Relaxed point defects in GaSiO3 (I41/a)

Each is one defect in a periodic cell, named by the atoms that it adds and removes. Nearby atoms may have rearranged, and its site needn't be the most stable one. Unless it was free, the lattice is the bulk crystal's, which may come from another functional.

One interstitial Ga atom (Ga17O48Si16, charge +2, atomic moments summing to 0.7 μB), loosely relaxed in r2SCAN:
81
Lattice="6.8177 6.8177 -6.7754 6.8177 6.8177 6.7754 6.8177 -6.8177 -6.7754" pbc="T T T"
O 14.237 1.401 -12.014
Si 12.729 1.5 -11.427
O 12.859 1.217 -9.81
Ga 14.721 1.73 -8.647
O 10.127 1.932 -8.587
O 17.154 4.785 -8.583
Ga 11.636 1.024 -8.461
Si 8.732 2.503 -8.085
O 11.321 -0.788 -7.946
O 8.749 -4.248 -7.239
O 12.847 1.639 -7.188
O 14.464 5.295 -7.239
O 8.66 2.514 -6.43
Ga 11 -1.07 -5.839
Si 12.334 1.909 -5.68
Si 14.849 4.934 -5.687
Si 8.653 -4.442 -5.612
O 15.263 3.351 -5.605
O 11.693 3.378 -5.48
O 8.955 -0.521 -5.388
O 11.064 0.878 -5.43
O 18.591 7.261 -5.351
O 6.34 -1.382 -5.344
Ga 9.244 1.309 -5.179
Ga 8.312 4.291 -5.178
O 16.052 5.852 -5.187
Ga 17.843 5.668 -5.084
Ga 11.398 7.589 -5.08
O 8.399 -2.983 -4.971
Ga 5.097 2.676 -5.025
O 10.99 5.846 -5.01
O 5.391 -3.798 -4.862
Si 7.811 -1.527 -4.697
O 13.536 5.137 -4.742
O 13.511 1.645 -4.609
Si 15.092 2.091 -4.602
Si 11.99 4.678 -4.543
O 8.673 2.335 -3.791
O 12.652 8.159 -3.793
O 4.717 4.696 -3.559
O 7.701 -1.226 -3.108
O 15.493 2.514 -3.072
O 11.696 4.283 -2.99
Si 8.361 2.005 -2.211
O 6.778 1.634 -2.071
Si 5.269 4.838 -2.051
O 6.86 5.196 -2.076
Si 12.758 8.246 -2.139
O 14.346 8.405 -1.875
Ga 5.91 -1.712 -1.834
Ga 2.457 1.32 -1.751
Ga 14.889 4.121 -1.766
O 15.327 10.855 -1.755
Ga 8.923 -0.95 -1.703
O 9.308 0.822 -1.7
O 4.235 1.006 -1.736
Ga 11.168 5.482 -1.658
Ga 12.111 2.545 -1.57
O 9.391 5.883 -1.65
O 11.988 9.55 -1.566
O 12.167 6.938 -1.474
O 8.618 3.354 -1.337
Si 5.451 1.871 -1.174
O 5.087 3.473 -1.179
Si 8.199 4.917 -1.199
Si 11.701 11.095 -1.166
O 11.6 4.212 -0.354
O 5.787 1.392 0.371
O 7.834 5.254 0.381
O 11.653 11.154 0.493
Si 11.851 4.448 1.251
Ga 6.444 4.536 1.632
Ga 7.159 2.096 1.708
Ga 9.02 5.932 1.718
O 9.217 7.713 1.679
O 3.191 1.847 1.781
O 10.56 5.086 1.941
O 7.631 5.421 2.923
Si 7.652 5.339 4.587
O 6.122 5.173 5.064
O 8.324 6.647 5.161

One interstitial Ga atom (Ga17O48Si16, charge -2, atomic moments summing to 0.4 μB), loosely relaxed in r2SCAN:
81
Lattice="6.8177 6.8177 -6.7754 6.8177 6.8177 6.7754 6.8177 -6.8177 -6.7754" pbc="T T T"
Si 12.775 1.462 -11.464
O 12.786 1.26 -9.845
O 10.034 1.965 -9.021
O 17.102 4.798 -8.715
O 11.126 -0.846 -8.643
Ga 11.446 0.939 -8.608
Ga 14.345 2.02 -8.559
Ga 13.019 4.391 -8.481
Si 8.742 2.439 -8.217
O 8.736 -4.191 -7.209
O 12.475 1.523 -7.176
O 14.556 5.254 -7.18
Ga 11.078 5.592 -7.123
O 9.04 2.453 -6.609
Ga 8.801 4.616 -6.061
Si 15.032 4.929 -5.657
Si 8.829 -4.294 -5.557
Si 12.271 1.833 -5.596
O 15.404 3.346 -5.56
O 19.034 7.003 -5.453
O 12.009 3.45 -5.383
O 6.33 -1.812 -5.35
O 8.382 -0.179 -5.313
Ga 6.199 3.06 -5.277
Ga 18.053 5.529 -5.271
Ga 11.422 7.265 -5.266
O 16.28 5.84 -5.249
O 7.491 -5.07 -5.08
Ga 9.279 1.357 -5.114
O 8.756 -2.769 -5.006
O 11.064 0.999 -4.975
O 13.66 1.513 -4.814
Si 7.774 -1.509 -4.693
Si 15.206 2.02 -4.648
O 13.792 5.21 -4.646
Si 12.405 4.492 -4.188
O 5.099 4.451 -3.913
O 11.237 5.569 -3.857
O 12.678 8.026 -3.911
O 8.741 2.432 -3.737
O 7.571 -1.379 -3.065
O 15.477 2.429 -3.086
O 12.589 3.828 -2.723
O 6.67 1.625 -2.268
Si 8.269 2.014 -2.254
Si 5.299 4.795 -2.329
Si 12.725 8.179 -2.275
O 6.856 5.195 -2.091
Ga 11.245 5.419 -1.905
O 11.96 9.561 -1.881
Ga 8.855 -0.963 -1.779
Ga 15.126 4.339 -1.783
O 14.288 8.36 -1.845
O 9.158 0.802 -1.683
Ga 2.388 1.347 -1.688
O 9.454 5.701 -1.701
O 15.182 10.827 -1.74
O 4.175 0.934 -1.59
Ga 12.073 2.314 -1.461
O 4.943 3.46 -1.474
O 12.154 6.926 -1.48
Si 11.681 11.078 -1.408
Si 5.434 1.919 -1.249
O 8.43 3.279 -1.241
Si 8.188 4.891 -1.212
O 11.522 4.144 -0.475
O 11.744 11.099 0.227
O 5.897 1.696 0.278
O 7.853 5.335 0.332
Si 11.746 4.254 1.138
Ga 6.196 4.898 1.614
Ga 9.069 5.921 1.614
O 3.296 1.759 1.722
Ga 7.057 2.328 1.701
O 11.862 2.742 1.701
O 9.397 7.69 1.67
O 10.557 4.996 1.891
O 7.768 5.523 2.905
Si 7.635 5.37 4.51
O 6.057 5.224 4.809
O 8.297 6.613 5.275

One interstitial Si atom (Ga16O48Si17, charge +2), loosely relaxed in r2SCAN:
81
Lattice="6.8177 6.8177 -6.7754 6.8177 6.8177 6.7754 6.8177 -6.8177 -6.7754" pbc="T T T"
O 14.303 1.677 -11.789
O 12.133 0.129 -11.686
Si 12.776 1.516 -11.336
O 12.777 1.583 -9.627
O 9.938 1.915 -8.683
O 11.218 -0.89 -8.488
Ga 11.327 0.867 -8.494
O 17.132 4.838 -8.5
Ga 12.966 4.967 -8.506
Si 13.676 2.442 -8.44
Si 8.572 2.458 -8.044
O 12.63 1.705 -7.257
O 8.729 -4.31 -7.243
O 14.552 5.431 -7.154
O 8.718 2.674 -6.428
Si 8.72 -4.24 -5.589
Si 12.192 1.982 -5.638
O 15.279 3.357 -5.594
Si 14.944 4.964 -5.63
O 11.8 3.543 -5.528
O 10.964 1.003 -5.391
O 8.195 -0.093 -5.305
O 8.433 -2.699 -5.198
Ga 9.182 1.374 -5.169
Ga 8.378 4.39 -5.182
O 16.197 5.813 -5.109
Ga 11.508 7.808 -5.078
O 6.042 -1.609 -4.959
Ga 5.397 2.586 -5.044
Ga 17.964 5.467 -5.033
O 11.111 6.04 -5.003
O 13.481 1.653 -4.728
Si 15.085 2.012 -4.694
O 13.648 5.224 -4.684
Si 7.618 -1.413 -4.644
Si 12.07 4.837 -4.568
O 8.72 2.538 -3.795
O 12.792 8.16 -3.757
O 4.895 4.261 -3.709
O 15.548 2.247 -3.156
O 7.678 -1.345 -2.997
O 11.745 4.394 -3.021
Si 8.394 2.099 -2.256
Si 5.339 4.715 -2.207
O 6.912 5.178 -2.208
O 6.833 1.652 -2.104
Si 12.693 8.319 -2.142
O 15.002 10.687 -1.929
O 9.371 0.904 -1.806
Ga 15.154 4.123 -1.762
O 12.053 9.736 -1.753
Ga 8.955 -0.849 -1.716
O 4.301 1.009 -1.659
Ga 2.508 1.207 -1.701
Ga 12.091 2.509 -1.644
Ga 11.178 5.468 -1.649
O 1.705 -0.368 -1.481
O 11.643 7.229 -1.512
O 14.187 8.201 -1.543
O 9.379 5.905 -1.428
O 8.659 3.392 -1.295
O 5.169 3.478 -1.178
Si 11.734 11.211 -1.181
Si 5.536 1.883 -1.145
Si 8.107 4.907 -1.143
Ga 9.503 8.034 -1.057
O 11.728 4.244 -0.387
O 5.928 1.489 0.394
O 7.582 5.222 0.36
O 11.744 11.081 0.458
Si 11.652 4.293 1.262
O 9.08 7.632 1.322
Ga 7.7 1.754 1.729
O 11.877 2.757 1.731
Ga 8.785 5.83 1.659
O 3.27 2.06 1.808
O 10.258 4.852 1.769
Ga 5.774 5.003 1.758
O 7.515 5.579 2.968
Si 7.608 5.36 4.591
O 6.079 5.42 5.131

One interstitial Si atom (Ga16O48Si17, charge +4), loosely relaxed in r2SCAN:
81
Lattice="6.8177 6.8177 -6.7754 6.8177 6.8177 6.7754 6.8177 -6.8177 -6.7754" pbc="T T T"
O 12.126 -0.025 -11.915
Si 12.724 1.321 -11.407
O 12.912 1.494 -9.815
O 10.078 2.15 -9.367
Ga 11.652 0.98 -8.579
O 11.17 -0.748 -8.549
Ga 14.646 2.031 -8.385
O 17.283 4.918 -8.416
Ga 12.934 5.059 -8.298
Si 8.784 2.524 -8.244
O 8.736 -4.05 -7.297
O 12.566 1.671 -7.18
O 14.651 5.463 -7.056
O 9.224 2.306 -6.736
Si 8.625 -4.229 -5.682
O 15.335 3.269 -5.69
Si 12.229 1.785 -5.574
Si 15.016 4.88 -5.569
O 7.129 -4.884 -5.433
O 8.066 -0.201 -5.28
O 11.783 3.326 -5.277
Ga 9.272 1.137 -5.237
Ga 8.774 4.317 -5.173
O 11.06 0.776 -5.12
Ga 11.367 7.626 -5.147
O 8.581 -2.781 -4.969
Ga 5.376 2.309 -4.982
Ga 18.015 5.253 -4.96
O 11.177 5.851 -4.984
O 16.258 5.673 -4.938
O 13.624 1.476 -4.776
O 6.07 -1.97 -4.731
Si 15.16 2.031 -4.648
O 13.707 5.053 -4.61
Si 7.671 -1.532 -4.496
Si 12.138 4.67 -4.446
O 8.681 2.403 -3.954
O 12.708 8.117 -3.827
O 5.007 4.205 -3.553
O 15.5 2.537 -3.141
O 7.726 -1.375 -2.872
O 11.795 4.34 -2.873
Si 8.367 2.109 -2.367
Si 12.804 8.26 -2.161
O 6.795 1.729 -2.113
Si 5.366 4.842 -2.104
O 6.903 5.426 -2.052
O 14.421 8.385 -1.967
Ga 11.875 2.295 -1.906
O 15.363 10.862 -1.939
O 9.338 0.946 -1.816
Ga 15.155 4.467 -1.849
O 12.1 9.644 -1.764
Ga 2.479 1.478 -1.737
Ga 9.037 -0.845 -1.639
Ga 11.225 5.532 -1.572
O 4.263 1.221 -1.521
O 8.638 3.467 -1.489
O 9.464 5.994 -1.543
O 13.063 12.068 -1.452
O 12.226 6.999 -1.414
Si 8.241 5.021 -1.238
Si 5.565 2.022 -1.1
Si 11.801 11.091 -1.088
O 5.339 3.649 -0.962
O 11.442 4.297 -0.176
O 5.976 1.467 0.441
O 7.874 5.21 0.406
O 11.767 10.854 0.535
Si 11.641 4.164 1.373
Ga 6.516 4.473 1.6
O 2.999 1.679 1.659
O 9.384 7.632 1.749
Ga 7.168 2.123 1.833
Ga 8.902 5.936 1.814
O 11.384 2.513 1.866
O 10.137 4.422 2.202
Si 9.803 2.721 2.607
O 7.487 5.467 2.951
Si 7.669 5.42 4.629
O 8.511 6.678 5.051

One interstitial Si atom (Ga16O48Si17, charge -2), loosely relaxed in r2SCAN:
81
Lattice="6.8177 6.8177 -6.7754 6.8177 6.8177 6.7754 6.8177 -6.8177 -6.7754" pbc="T T T"
O 14.208 1.094 -12.118
O 11.834 0.148 -11.662
Si 12.758 1.403 -11.44
O 12.928 1.64 -9.811
O 10.135 2.026 -8.77
O 11.321 -0.698 -8.628
Ga 11.634 1.08 -8.58
Ga 14.569 2.077 -8.476
O 8.795 4.278 -8.472
Si 8.877 2.724 -8.101
O 14.639 5.197 -7.19
O 8.73 -4.16 -7.077
O 12.699 1.624 -7.146
Si 8.689 -0.882 -6.47
O 8.968 2.707 -6.461
Si 14.933 4.795 -5.659
Si 12.25 1.858 -5.587
O 15.357 3.215 -5.639
Si 8.566 -4.595 -5.496
Ga 9.197 1.123 -5.433
O 11.695 3.386 -5.419
O 11.065 0.839 -5.167
O 11.221 5.99 -5.172
O 9.579 -1.675 -5.141
Ga 5.592 2.788 -5.073
Ga 8.262 3.997 -5.077
Ga 11.544 7.764 -5.111
Ga 17.824 5.424 -4.977
O 16.071 5.712 -4.998
O 9.975 8.594 -4.91
Ga 11.499 -1.497 -4.78
Si 7.716 -1.798 -4.685
O 13.629 5.008 -4.716
O 7.877 -3.429 -4.597
O 5.95 -1.748 -4.64
O 13.533 1.655 -4.618
Si 15.149 1.957 -4.614
Si 12.037 4.74 -4.591
O 8.702 2.191 -3.925
O 12.791 8.334 -3.835
O 4.937 4.267 -3.704
O 7.764 -1.182 -3.153
O 15.61 2.466 -3.145
O 11.65 4.492 -3.027
Ga 5.664 -1.408 -2.512
Si 8.384 2.048 -2.324
O 6.968 5.224 -2.273
O 6.758 1.836 -2.155
Si 5.387 4.846 -2.225
Si 12.814 8.431 -2.199
O 10.517 -1.734 -1.889
O 14.338 8.768 -1.779
Ga 8.906 -0.934 -1.713
Ga 2.443 1.479 -1.687
Ga 12.276 2.776 -1.726
Ga 11.201 5.673 -1.652
O 9.43 6.024 -1.709
O 11.854 9.645 -1.721
O 9.172 0.858 -1.618
O 4.239 1.195 -1.643
O 8.784 3.453 -1.616
O 1.478 0.001 -1.468
O 12.329 7.064 -1.538
Ga 14.579 4.261 -1.377
O 13.134 11.937 -1.419
Si 8.268 4.978 -1.306
Si 5.491 2.06 -1.156
Si 11.743 11.168 -1.18
O 5.144 3.652 -1.15
O 11.698 4.482 -0.32
O 7.814 5.126 0.22
O 5.892 1.626 0.367
O 11.541 11.052 0.454
Si 11.615 4.244 1.293
O 11.992 2.672 1.448
O 9.151 7.501 1.64
Ga 7.584 2.221 1.657
Ga 8.722 5.713 1.694
O 10.218 4.678 1.909
O 7.588 5.45 3.08
Si 7.754 5.464 4.668

One interstitial Si atom (Ga16O48Si17, charge +3, atomic moments summing to 0.7 μB), loosely relaxed in r2SCAN:
81
Lattice="6.8177 6.8177 -6.7754 6.8177 6.8177 6.7754 6.8177 -6.8177 -6.7754" pbc="T T T"
O 12.091 0.027 -11.967
Si 12.734 1.349 -11.437
O 12.955 1.448 -9.837
O 10.138 2.202 -9.324
O 11.187 -0.73 -8.626
Ga 11.633 1.016 -8.61
O 8.593 4.105 -8.526
Ga 14.683 1.904 -8.412
O 17.261 4.884 -8.437
Ga 12.937 5.057 -8.31
Si 8.819 2.545 -8.232
O 8.833 -4.035 -7.285
O 12.564 1.657 -7.194
O 14.651 5.441 -7.045
O 9.228 2.263 -6.719
Si 8.643 -4.246 -5.682
O 15.328 3.238 -5.695
Si 12.235 1.756 -5.588
Si 15.011 4.849 -5.562
O 7.141 -4.887 -5.487
O 8.119 -0.234 -5.281
O 11.775 3.289 -5.267
Ga 9.296 1.121 -5.213
Ga 8.791 4.284 -5.2
O 11.079 0.739 -5.125
Ga 11.331 7.588 -5.128
O 9.762 8.425 -5.074
Ga 5.41 2.368 -4.963
Ga 18.02 5.292 -4.99
O 11.164 5.807 -4.98
O 8.6 -2.814 -4.936
O 16.249 5.627 -4.911
O 13.625 1.434 -4.798
O 6.105 -1.934 -4.739
Si 15.157 1.995 -4.654
O 13.699 5.01 -4.606
Si 7.701 -1.547 -4.485
Si 12.132 4.635 -4.438
O 8.705 2.377 -3.925
O 12.651 8.144 -3.845
O 5.077 4.243 -3.62
O 15.446 2.525 -3.141
O 7.738 -1.378 -2.862
O 11.792 4.319 -2.864
Si 8.384 2.104 -2.334
Si 12.816 8.264 -2.191
O 6.812 1.733 -2.082
Si 5.385 4.854 -2.143
O 6.927 5.402 -2.036
O 14.427 8.461 -2.002
Ga 15.199 4.469 -1.856
O 9.347 0.934 -1.779
Ga 2.461 1.465 -1.755
Ga 11.91 2.349 -1.817
O 4.254 1.207 -1.745
O 12.063 9.607 -1.742
Ga 9.037 -0.85 -1.616
O 1.604 -0.092 -1.555
Ga 11.243 5.532 -1.565
O 8.678 3.467 -1.479
O 9.482 5.986 -1.524
O 12.298 6.967 -1.454
O 13.036 12.043 -1.486
Si 5.496 2.013 -1.169
Si 8.254 5.013 -1.187
O 5.253 3.633 -1.059
Si 11.787 11.071 -1.104
O 11.521 4.287 -0.182
O 5.787 1.493 0.394
O 7.874 5.212 0.42
O 11.749 10.869 0.522
Si 11.667 4.193 1.387
Ga 6.936 2.37 1.743
Ga 6.22 4.803 1.671
Ga 8.914 5.872 1.815
O 9.377 7.596 1.781
O 11.465 2.562 1.897
O 10.195 4.449 2.197
Si 9.801 2.674 2.564
O 7.575 5.454 3.033
Si 7.688 5.432 4.694

One interstitial Si atom (Ga16O48Si17, charge +1, atomic moments summing to 0.5 μB), loosely relaxed in r2SCAN:
81
Lattice="6.8177 6.8177 -6.7754 6.8177 6.8177 6.7754 6.8177 -6.8177 -6.7754" pbc="T T T"
O 14.316 1.657 -11.783
O 12.136 0.123 -11.726
Si 12.785 1.5 -11.326
O 12.803 1.549 -9.637
O 10.03 1.991 -8.662
O 11.214 -0.874 -8.526
Ga 11.385 0.885 -8.498
O 17.144 4.816 -8.541
Ga 12.865 4.888 -8.481
Si 13.784 2.384 -8.424
Si 8.638 2.495 -8.06
O 8.726 -4.287 -7.213
O 12.646 1.673 -7.23
O 14.59 5.406 -7.107
O 8.707 2.662 -6.432
Si 12.162 1.982 -5.651
Si 8.725 -4.244 -5.562
O 15.257 3.319 -5.57
Si 14.95 4.937 -5.592
O 11.763 3.547 -5.544
O 10.941 0.993 -5.395
O 8.166 -0.108 -5.312
O 8.431 -2.707 -5.168
Ga 9.164 1.349 -5.184
Ga 5.269 2.496 -5.115
Ga 8.371 4.349 -5.15
Ga 11.534 7.818 -5.089
O 6.031 -1.618 -4.971
Ga 17.985 5.445 -5.023
O 16.205 5.753 -5.023
O 11.134 6.055 -4.971
O 13.41 1.682 -4.669
Si 7.601 -1.424 -4.622
Si 15.01 2.021 -4.611
Si 12.055 4.817 -4.556
O 13.644 5.176 -4.647
O 8.73 2.522 -3.808
O 12.869 8.258 -3.849
O 4.921 4.24 -3.712
O 15.446 2.347 -3.084
O 7.667 -1.364 -2.99
O 11.693 4.355 -3.023
Si 8.384 2.097 -2.267
O 6.807 1.703 -2.159
Si 5.345 4.725 -2.215
O 6.916 5.189 -2.208
Si 12.793 8.312 -2.217
O 15.065 10.741 -1.902
O 9.318 0.878 -1.797
O 4.263 1.084 -1.752
O 12.135 9.72 -1.777
Ga 8.928 -0.892 -1.708
Ga 2.478 1.263 -1.702
Ga 12.085 2.569 -1.651
Ga 15.049 4.15 -1.697
Ga 11.155 5.497 -1.664
O 11.883 7.128 -1.643
O 14.301 8.228 -1.649
O 1.673 -0.31 -1.534
O 9.383 5.933 -1.426
O 8.663 3.4 -1.325
Si 5.513 1.903 -1.195
O 5.167 3.506 -1.163
Si 8.132 4.931 -1.16
Si 11.738 11.178 -1.199
Ga 9.568 8.331 -0.811
O 11.69 4.253 -0.389
O 5.908 1.462 0.328
O 7.59 5.201 0.355
O 11.707 11.049 0.443
Si 11.64 4.28 1.261
O 9.021 7.613 1.505
Ga 7.714 1.76 1.606
O 11.895 2.745 1.722
Ga 5.768 4.977 1.705
Ga 8.767 5.799 1.679
O 3.288 2.062 1.811
O 10.245 4.824 1.791
O 7.467 5.523 2.962
Si 7.595 5.372 4.591
O 6.084 5.413 5.168

One interstitial Si atom (Ga16O48Si17, charge -1, atomic moments summing to 0.6 μB), loosely relaxed in r2SCAN:
81
Lattice="6.8177 6.8177 -6.7754 6.8177 6.8177 6.7754 6.8177 -6.8177 -6.7754" pbc="T T T"
O 14.206 1.09 -12.14
O 11.848 0.129 -11.656
Si 12.758 1.391 -11.445
O 12.943 1.633 -9.817
O 10.15 1.995 -8.747
O 11.323 -0.712 -8.561
Ga 11.664 1.067 -8.57
O 8.819 4.274 -8.583
Ga 14.593 2.076 -8.487
Si 8.891 2.74 -8.138
O 14.672 5.19 -7.181
O 8.778 -4.202 -7.095
O 12.735 1.653 -7.145
O 8.969 2.783 -6.494
Si 8.551 -0.819 -6.44
Si 12.265 1.881 -5.595
O 15.387 3.231 -5.57
Si 14.947 4.81 -5.642
Si 8.575 -4.619 -5.502
Ga 9.242 1.203 -5.505
O 11.678 3.392 -5.402
O 11.074 0.842 -5.218
O 9.473 -1.55 -5.143
Ga 5.532 2.768 -5.068
Ga 8.186 4.028 -5.097
O 11.198 5.986 -5.076
Ga 11.554 7.756 -5.095
Ga 17.813 5.422 -4.979
O 16.062 5.743 -4.969
O 9.987 8.596 -4.915
Ga 11.463 -1.477 -4.817
O 13.629 5.004 -4.711
O 7.888 -3.435 -4.632
O 5.914 -1.782 -4.61
Si 7.651 -1.823 -4.646
O 13.517 1.699 -4.578
Si 12.042 4.731 -4.562
Si 15.127 2.008 -4.526
O 8.686 2.181 -3.969
O 12.809 8.337 -3.84
O 4.893 4.267 -3.687
O 7.729 -1.203 -3.124
O 15.531 2.57 -3.025
O 11.709 4.464 -2.975
Ga 5.648 -1.448 -2.419
Si 8.397 2.046 -2.357
O 6.955 5.213 -2.288
O 6.779 1.814 -2.163
Si 5.375 4.832 -2.213
Si 12.825 8.432 -2.204
O 10.531 -1.737 -1.924
O 9.428 6.029 -1.768
O 14.348 8.773 -1.782
Ga 8.923 -0.931 -1.718
O 9.214 0.862 -1.67
O 4.272 1.154 -1.704
Ga 2.486 1.403 -1.705
Ga 11.191 5.707 -1.652
O 11.841 9.623 -1.72
Ga 12.4 2.992 -1.643
O 8.785 3.458 -1.648
O 12.362 7.054 -1.543
Ga 14.798 4.104 -1.447
O 13.147 11.887 -1.406
Si 8.268 4.985 -1.336
Si 5.508 2.029 -1.171
O 5.144 3.617 -1.154
Si 11.733 11.149 -1.185
O 11.699 4.483 -0.323
O 7.837 5.191 0.189
O 5.885 1.57 0.349
O 11.504 11.047 0.446
Si 11.588 4.225 1.303
O 11.981 2.654 1.433
Ga 7.613 2.159 1.639
Ga 8.698 5.731 1.705
O 10.182 4.671 1.876
O 9.152 7.523 1.856
O 7.5 5.425 3.034
Si 7.726 5.433 4.617
O 8.266 6.802 5.239

One interstitial O atom (Ga16O49Si16, charge +2, atomic moments summing to 1.2 μB), loosely relaxed in r2SCAN:
81
Lattice="6.8177 6.8177 -6.7754 6.8177 6.8177 6.7754 6.8177 -6.8177 -6.7754" pbc="T T T"
O 12.187 0.131 -11.961
O 14.409 1.605 -11.933
Si 12.875 1.451 -11.447
O 12.924 1.356 -9.77
O 10.083 1.481 -9.699
Ga 11.464 0.726 -8.667
O 17.076 4.677 -8.528
Ga 13.311 4.786 -8.493
O 11.226 -1.013 -8.363
Ga 13.786 2.36 -8.424
O 10.129 2.185 -8.331
Si 8.607 2.67 -7.875
O 8.975 -4.323 -7.264
O 12.593 1.49 -7.208
O 14.59 5.416 -7.166
O 8.733 2.746 -6.268
Si 8.835 -4.264 -5.588
Si 12.23 1.927 -5.637
O 15.385 3.328 -5.617
O 11.878 3.528 -5.586
Si 15.008 4.924 -5.63
O 8.276 -0.091 -5.279
O 8.447 -2.73 -5.228
O 16.242 5.827 -5.182
O 5.233 -4.054 -5.137
O 11.01 1.036 -5.145
Ga 9.234 1.398 -5.071
Ga 5.293 2.516 -5.097
Ga 18.022 5.47 -5.101
O 6.08 -1.583 -5.021
O 11.228 6.06 -4.954
Ga 11.649 7.838 -5.044
Ga 14.792 8.548 -4.967
Ga 8.363 4.421 -4.898
Si 7.656 -1.418 -4.687
O 13.548 1.708 -4.696
Si 15.153 2.022 -4.661
Si 12.126 4.798 -4.592
O 13.728 5.124 -4.64
O 12.969 8.244 -3.789
O 8.757 2.564 -3.7
O 4.834 4.273 -3.747
O 15.635 2.401 -3.103
O 7.738 -1.351 -3.015
O 11.704 4.373 -3.032
Si 8.444 2.081 -2.173
Si 5.273 4.598 -2.211
O 6.856 4.994 -2.216
Si 12.856 8.276 -2.162
O 6.907 1.538 -2.108
O 9.461 0.896 -1.769
Ga 2.67 1.137 -1.769
Ga 14.898 3.585 -1.767
Ga 9.067 -0.841 -1.726
O 4.409 0.748 -1.715
Ga 12.459 3.185 -1.706
Ga 11.032 5.635 -1.718
O 9.276 5.887 -1.686
O 12.035 9.585 -1.714
O 15.149 10.935 -1.7
O 12.174 6.966 -1.576
O 14.371 8.389 -1.592
O 5.061 3.274 -1.307
Si 5.584 1.734 -1.186
O 8.636 3.349 -1.179
Si 8.109 4.896 -1.188
Si 11.698 11.074 -1.217
O 11.616 4.321 -0.43
O 5.98 1.407 0.346
O 7.637 5.303 0.315
O 11.734 11.016 0.423
Si 11.681 4.287 1.246
Ga 5.811 4.96 1.613
Ga 8.823 5.802 1.666
O 9.205 7.584 1.668
O 3.377 2.066 1.832
O 10.286 4.781 1.81
O 7.506 5.379 2.912
Si 7.522 5.416 4.545
O 5.99 5.317 5.038
O 8.213 6.735 5.103

One interstitial O atom (Ga16O49Si16, charge -2), loosely relaxed in r2SCAN:
81
Lattice="6.8177 6.8177 -6.7754 6.8177 6.8177 6.7754 6.8177 -6.8177 -6.7754" pbc="T T T"
O 12.35 0.055 -11.884
O 14.306 1.802 -11.476
Si 12.752 1.433 -11.192
O 12.654 1.353 -9.553
O 11.146 -0.945 -8.971
O 10.073 2.026 -8.819
O 17.156 4.76 -8.744
Ga 14.166 1.906 -8.326
Ga 12.907 4.602 -8.303
Ga 11.271 0.779 -8.249
Si 8.738 2.51 -8.098
Ga 8.933 -1.256 -7.904
O 8.599 -4.39 -7.065
O 14.614 5.251 -7.07
O 12.572 1.337 -6.945
O 10.12 -0.032 -6.81
O 8.93 2.545 -6.461
Si 8.74 -4.305 -5.47
O 15.551 3.315 -5.518
O 11.952 3.478 -5.493
Si 15.102 4.875 -5.547
Ga 11.483 -1.134 -5.424
Si 12.34 1.895 -5.418
Ga 9.373 1.088 -5.342
Ga 5.455 2.604 -5.331
O 8.648 -2.709 -5.069
Ga 8.18 3.926 -5.132
Ga 18.072 5.472 -5.085
O 16.306 5.845 -5.125
Ga 11.619 7.793 -5.102
O 6.103 -1.858 -5.008
O 8.102 -0.15 -4.964
O 11.365 6.004 -5.018
O 11.165 1.036 -4.697
O 13.686 1.742 -4.554
Si 15.316 1.958 -4.623
O 13.829 5.102 -4.569
Si 7.608 -1.585 -4.519
Si 12.238 4.76 -4.519
O 8.686 2.309 -3.919
O 5.021 4.115 -3.914
O 12.905 8.263 -3.819
O 15.857 2.225 -3.147
O 11.867 4.318 -2.994
O 7.562 -1.649 -2.878
Si 8.304 1.941 -2.377
Si 5.338 4.64 -2.403
O 6.894 5.089 -2.294
O 6.701 1.596 -2.217
Si 12.825 8.253 -2.184
O 9.191 0.721 -1.832
O 9.41 5.726 -1.815
O 15.09 10.783 -1.779
Ga 8.894 -1.046 -1.714
Ga 12.407 2.58 -1.662
Ga 11.18 5.441 -1.67
O 12.096 9.621 -1.732
Ga 2.432 1.312 -1.587
O 12.061 6.992 -1.601
O 14.355 8.259 -1.632
O 1.576 -0.263 -1.448
O 4.225 0.935 -1.383
O 8.586 3.24 -1.444
O 5.065 3.46 -1.323
Si 8.181 4.821 -1.314
Si 11.724 11.137 -1.317
Si 5.484 1.882 -1.164
O 11.669 4.156 -0.394
O 7.744 5.143 0.191
O 11.628 11.077 0.317
O 5.999 1.637 0.377
Si 11.617 4.144 1.255
O 9.17 7.542 1.382
Ga 8.759 5.769 1.587
Ga 7.667 2.198 1.667
O 11.803 2.609 1.747
O 10.286 4.807 1.79
O 3.299 1.919 1.865
O 7.613 5.5 2.96
Si 7.627 5.398 4.555
O 6.067 5.349 5.037
